Relaxed surfaces of Ba3HfTa4O15 (Pc)

Miller indices refer to the conventional cell with roughly a = 4.0 Å, b = 12.8 Å, c = 12.8 Å, beta = 90.1°. A slab's termination, or an adsorbate's site, needn't be the most stable one. Unless it was free, the lattice is the bulk crystal's, which may come from another functional.

A (001) slab (12 Ba, 4 Hf, 60 O and 16 Ta atoms), relaxed in r2SCAN with the first 34 atoms held:
92
Lattice="3.9947 0 0 0 25.4226 0 0 0 28.6261" pbc="T T F"
O 0.036 4.218 12.627
O 0.036 16.93 12.627
Ta 1.996 4.099 12.711
Ta 1.996 16.81 12.711
O 2.026 12.432 12.793
O 2.026 25.143 12.793
O 2.031 5.943 13.6
Hf 2.03 10.499 13.573
O 2.031 18.654 13.6
Hf 2.03 23.211 13.573
O 0.034 10.643 13.819
O 0.034 23.355 13.819
Ba 0.006 0.836 14.266
Ba 0.006 13.548 14.266
O 2.043 3.089 14.36
O 2.043 15.801 14.36
O 2.038 8.624 14.631
O 2.038 21.335 14.631
Ta 1.993 6.835 15.342
Ta 1.993 19.546 15.342
O 0.038 6.863 15.446
O 0.038 19.574 15.446
O 2.033 11.361 15.582
O 2.033 24.072 15.582
O 0.028 3.155 16.317
Ba 0.024 9.546 16.321
O 0.028 15.867 16.317
Ba 0.024 22.257 16.321
O 2.043 1.207 16.368
Ta 1.917 3.19 16.367
O 2.044 5.14 16.357
O 2.043 13.918 16.368
Ta 1.917 15.902 16.367
O 2.044 17.851 16.357
O 2.027 10.374 8.048
O 2.04 4.409 8.17
Ba 0.028 11.958 8.317
O 2.035 17.377 8.253
O 2.041 20.764 8.964
O 2.029 14.015 9.148
O 2.036 1.342 9.212
Ba 0.045 2.92 9.229
Ta 2.036 5.842 9.289
O 2.041 7.772 9.297
Ta 2.033 18.847 9.313
O 0.042 5.912 9.391
Ba 0.031 15.895 9.497
O 0.039 18.896 9.52
Ta 2.02 9.612 9.765
O 0.034 9.677 9.9
O 2.035 24.156 10.029
Ta 1.897 22.308 10.138
O 0.015 22.161 10.184
O 2.036 11.594 10.263
Ta 2.074 0.538 10.863
Ta 2.026 13.304 10.974
O 0.033 0.674 11.057
O 2.042 5.322 11.083
O 0.033 13.515 11.068
O 2.035 18.164 11.099
O 2.037 15.329 11.556
O 2.031 2.492 11.693
O 2.029 9.278 11.871
Ba 0.023 7.38 11.994
O 2.017 21.843 11.97
Ba 0.012 19.895 12.25
O 2.032 7.719 17.248
O 2.032 20.439 17.183
O 0.042 12.117 17.33
Ta 2.023 24.892 17.298
Ta 1.966 12.19 17.365
O 0.035 24.914 17.432
O 2.034 10.324 18.215
O 2.032 23.171 18.176
Ba 0.006 18.226 18.319
O 2.031 3.365 18.406
Ba 0.004 5.537 18.401
O 2.036 16.101 18.357
O 0.028 21.245 18.941
Ta 2.02 8.449 18.958
O 0.03 8.578 19.143
O 2.049 13.194 19.071
O 2.032 0.366 19.245
Ta 2.022 21.044 19.179
O 2.026 6.749 19.734
O 2.02 19.307 19.736
Hf 2.033 2.146 19.91
Hf 2.046 14.894 19.887
Ba 0.028 23.727 20.105
O 0.047 15.157 20.427
O 0.036 2.327 20.495
O 2.026 22.201 20.665

A (010) slab (6 Ba, 2 Hf, 30 O and 8 Ta atoms), relaxed in r2SCAN with the first 18 atoms held:
46
Lattice="3.9947 0 0 -0.0132 12.7316 0 0 0 29.3365" pbc="T T F"
O 2.009 8.769 12.282
Hf 2.017 0.596 12.456
O 0.02 0.35 12.6
O 2.007 11.318 13.318
O 2.023 4.166 13.461
Ba 3.981 6.269 13.832
O 0.011 9.5 14.086
Ta 1.984 9.572 14.192
O 2.013 1.376 14.389
O 2.007 7.742 14.947
Ta 1.99 3.206 15.145
O 0.017 3.134 15.251
Ba 3.974 12.634 15.505
O 2.017 10.532 15.875
O 2.013 4.953 16.019
O 0.014 6.716 16.736
Hf 2.01 6.962 16.88
O 2.016 2.403 17.054
O 2.021 0.523 8.091
O 0.011 11.351 8.689
Ta 2.005 11.61 8.858
Ba 0.011 2.193 9.233
O 2.014 4.003 9.427
O 2.016 9.559 9.595
O 0.019 7.82 10.441
Ta 1.998 7.92 10.644
O 2.005 12.174 10.608
O 2.023 2.176 11.27
Ta 1.996 4.172 11.26
O 0.022 4.173 11.415
O 2.028 6.165 11.448
Ba 0.005 10.579 11.514
Ba 0.012 4.214 17.822
O 0.015 10.538 17.921
O 2.021 12.531 17.889
O 2.016 8.542 18.067
Ta 1.989 10.537 18.077
Ta 2.004 1.554 18.692
O 2.012 5.808 18.729
O 0.026 1.454 18.895
O 2.023 3.193 19.741
O 2.007 10.369 19.91
Ba 0.005 8.559 20.103
Ta 2.012 5.244 20.478
O 0.018 4.985 20.648
O 2.015 6.889 21.245

A (100) slab (18 Ba, 6 Hf, 90 O and 24 Ta atoms), relaxed in r2SCAN with the first 46 atoms held:
138
Lattice="12.7113 0 0 0 12.7316 0 0 0 25.8447" pbc="T T F"
Ba 0.836 0.101 11.914
O 6.863 1.281 11.944
O 3.155 2.152 11.934
Ba 9.546 2.156 11.93
O 12.129 3.236 11.941
Ba 5.546 4.138 11.895
O 8.493 4.829 11.945
O 2.068 6.02 11.942
Ba 11.875 6.467 11.914
O 5.849 7.647 11.944
Ba 3.165 8.522 11.93
O 9.556 8.518 11.934
O 0.582 9.602 11.941
Ba 7.165 10.503 11.895
O 4.218 11.195 11.945
O 10.643 12.386 11.942
Ta 3.19 2.205 13.822
Ta 9.521 8.57 13.822
O 8.624 0.468 13.945
Ta 6.835 1.18 13.899
O 11.361 1.42 13.94
O 1.207 2.206 13.948
O 5.14 2.194 13.949
O 7.657 3.111 13.945
Ta 12.235 3.166 13.914
O 10.325 3.969 13.939
O 3.392 4.129 13.943
Ta 8.612 4.915 13.905
O 0.279 4.996 13.936
Hf 2.212 5.776 13.939
O 6.768 5.804 13.939
O 4.087 6.834 13.945
Ta 5.876 7.545 13.899
O 1.351 7.785 13.94
O 7.571 8.56 13.949
O 11.504 8.572 13.948
Ta 0.476 9.532 13.914
O 5.054 9.476 13.945
O 2.386 10.335 13.939
O 9.32 10.494 13.943
Ta 4.099 11.28 13.905
O 12.432 11.362 13.936
Hf 10.499 12.142 13.939
O 5.943 12.17 13.939
O 3.089 0.198 13.95
O 9.622 6.564 13.95
Ba 9.542 2.117 7.723
Ba 3.169 8.482 7.723
Ba 0.534 0.392 7.946
O 6.903 1.538 7.947
O 3.291 2.241 7.876
O 12.095 2.954 7.911
O 8.35 4.605 7.935
O 1.97 6.223 7.899
Ba 12.177 6.758 7.946
O 5.809 7.904 7.947
O 9.421 8.607 7.876
O 0.616 9.32 7.911
O 4.362 10.971 7.935
O 10.742 12.589 7.899
Ba 5.607 3.914 7.99
Ba 7.104 10.28 7.99
Ta 3.182 2.192 9.67
Ta 12.188 3.166 9.74
Ta 8.571 4.885 9.725
Ta 9.529 8.558 9.67
Ta 0.523 9.531 9.74
Ta 4.14 11.25 9.725
Ta 6.846 1.21 9.763
Hf 2.218 5.8 9.806
Ta 5.865 7.576 9.763
Hf 10.493 12.166 9.806
O 3.103 0.176 9.851
O 8.682 0.571 9.878
O 1.225 2.215 9.904
O 10.285 3.872 9.864
O 3.419 4.153 9.9
O 0.248 4.997 9.86
O 6.712 5.796 9.865
O 9.609 6.542 9.851
O 4.029 6.937 9.878
O 11.486 8.58 9.904
O 2.426 10.238 9.864
O 9.292 10.519 9.9
O 12.464 11.362 9.86
O 5.999 12.162 9.865
O 5.142 2.19 10
O 7.569 8.555 10
O 11.446 1.37 10.052
O 7.59 3.143 10.087
O 1.266 7.736 10.052
O 5.121 9.509 10.087
Ba 9.543 2.158 15.937
Ba 5.45 4.205 15.897
Ba 3.168 8.524 15.937
Ba 7.261 10.571 15.897
Ba 0.91 0.039 15.977
O 6.857 1.297 16.036
O 3.241 2.168 16.032
O 12.151 3.229 16.043
O 8.554 4.873 16.024
Ba 11.801 6.405 15.977
O 5.855 7.663 16.036
O 9.47 8.534 16.032
O 0.56 9.594 16.043
O 4.157 11.239 16.024
O 2.11 5.981 16.093
O 10.601 12.347 16.093
Ta 3.193 2.195 17.842
Ta 8.596 4.894 17.845
Ta 9.518 8.56 17.842
Ta 4.115 11.26 17.845
Ta 6.822 1.23 17.861
Ta 12.227 3.152 17.873
Ta 5.889 7.596 17.861
Ta 0.485 9.518 17.873
O 7.695 3.146 18.048
O 10.385 4.037 18.024
Hf 2.222 5.862 17.987
O 5.016 9.512 18.048
O 2.327 10.402 18.024
Hf 10.49 12.228 17.987
O 8.564 0.461 18.149
O 1.229 2.191 18.058
O 6.855 5.898 18.071
O 4.147 6.827 18.149
O 11.483 8.557 18.058
O 5.856 12.264 18.071
O 3.232 0.234 18.235
O 11.353 1.423 18.182
O 5.141 2.158 18.238
O 3.207 4.079 18.208
O 9.479 6.6 18.235
O 1.358 7.789 18.182
O 7.571 8.524 18.238
O 9.504 10.445 18.208
O 0.432 4.823 18.273
O 12.279 11.189 18.273

A (110) slab (18 Ba, 6 Hf, 90 O and 24 Ta atoms), relaxed in r2SCAN with the first 55 atoms held:
138
Lattice="12.7316 0 0 0.0042 13.3242 0 0 0 28.6051" pbc="T T F"
Hf 12.142 3.913 12.014
O 11.199 10.505 12.04
O 8.572 2.957 12.325
O 1.42 3.091 12.273
Ba 4.142 9.223 12.39
Ta 3.166 2.25 12.512
O 7.651 8.949 12.528
O 11.362 2.068 12.591
Ta 9.532 1.341 12.797
O 4.996 1.535 12.758
O 1.286 7.982 12.832
Ba 10.508 7.679 12.876
O 2.206 0.654 13.049
O 7.785 0.514 13.083
O 4.833 6.427 13.322
Hf 5.78 13.017 13.341
O 10.339 12.851 13.394
Ta 2.209 12.048 13.523
Ba 2.161 5.418 13.623
O 8.522 5.409 13.63
O 0.202 12.183 13.615
O 4.133 11.892 13.699
O 6.838 11.23 13.909
Ta 11.285 11.206 13.875
O 12.39 4.374 13.963
O 2.198 10.226 14.228
O 9.48 10.307 14.199
Ba 6.471 3.191 14.306
O 3.24 2.957 14.409
Ta 7.55 9.509 14.402
O 12.174 9.457 14.46
Ta 1.184 8.594 14.689
O 5.808 8.67 14.707
Ba 0.105 1.595 14.807
O 9.606 1.846 14.758
O 3.115 7.824 14.98
O 8.564 7.907 14.957
O 6.024 0.429 15.203
Ta 4.919 6.901 15.228
O 0.473 6.901 15.269
Ta 8.575 6.009 15.421
O 10.499 6.237 15.476
O 2.16 12.713 15.522
Ba 8.531 12.702 15.521
O 6.568 5.951 15.573
Hf 12.146 5.11 15.825
O 3.973 5.277 15.774
O 11.203 11.702 15.851
O 8.576 4.155 16.136
O 1.424 4.289 16.084
Ba 4.146 10.42 16.201
Ta 3.17 3.447 16.322
O 7.656 10.147 16.339
O 11.366 3.266 16.402
O 5 2.733 16.569
O 2.74 1.924 7.847
O 2.772 10.2 8.105
O 5.028 13.228 8.636
Ba 3.789 7.76 8.685
Ta 3.294 0.687 8.99
O 1.532 6.692 9.093
O 1.95 12.759 9.268
Ba 1.928 4.072 9.502
O 4.649 5.296 9.51
O 0.201 10.542 9.493
O 10.46 11.497 9.575
Ta 2.089 10.73 9.681
Hf 5.675 11.6 9.687
O 6.932 10.009 9.765
O 8.444 3.954 9.87
O 12.454 3.073 10.212
Ta 11.23 9.983 10.226
Ba 12.023 0.651 10.309
O 4.121 10.805 10.295
O 9.467 9.067 10.374
Ba 6.822 2.089 10.508
O 2.239 8.981 10.479
O 3.387 1.694 10.556
O 12.165 8.186 10.62
O 5.852 7.571 10.725
Ta 7.59 8.37 10.748
Ta 1.143 7.302 10.8
O 8.428 6.709 10.914
O 9.497 0.718 11.013
Ta 4.854 5.626 11.293
O 3.167 6.691 11.29
O 6.193 12.566 11.256
Ta 8.597 4.785 11.452
O 0.546 5.633 11.491
Ba 8.673 11.661 11.531
O 6.561 4.74 11.724
O 10.471 5.05 11.763
O 2.112 11.456 11.778
O 3.936 4.029 11.926
Ta 9.498 2.535 16.519
Ba 10.347 9.157 16.583
O 1.262 9.104 16.745
O 2.121 1.812 16.921
O 7.892 1.646 16.969
O 4.805 7.711 17.137
O 10.425 0.786 17.225
Hf 5.818 0.964 17.272
Ta 2.218 13.207 17.25
Ba 2.274 6.477 17.546
O 8.544 6.64 17.457
O 4.056 13.273 17.616
O 0.306 0.111 17.775
O 6.865 12.496 17.752
Ta 11.236 12.501 17.823
O 12.355 5.714 17.923
O 9.559 11.405 17.886
O 3.103 4.058 18.143
O 2.105 11.443 18.159
Ta 7.512 10.824 18.347
Ba 0.206 2.812 18.433
Ta 1.243 9.761 18.44
O 12.25 10.603 18.483
O 9.82 3.145 18.633
Ba 5.596 4.291 18.747
O 5.856 9.904 18.67
O 8.623 9.092 18.844
Ta 4.827 8.154 18.93
O 3.105 9.099 18.9
O 6.138 1.841 19.01
Ta 8.401 7.231 19.14
O 0.555 8.144 19.486
O 4.091 6.619 19.586
Hf 12.039 6.584 19.59
O 6.595 7.427 19.588
O 10.956 12.813 19.635
Ba 8.391 0.753 19.659
O 10.339 7.441 19.755
O 8.484 5.443 20.118
O 7.98 11.437 20.054
Ta 9.79 4.086 20.22
Ba 10.281 10.472 20.369
O 11.561 4.824 20.536
O 9.286 2.83 21.368
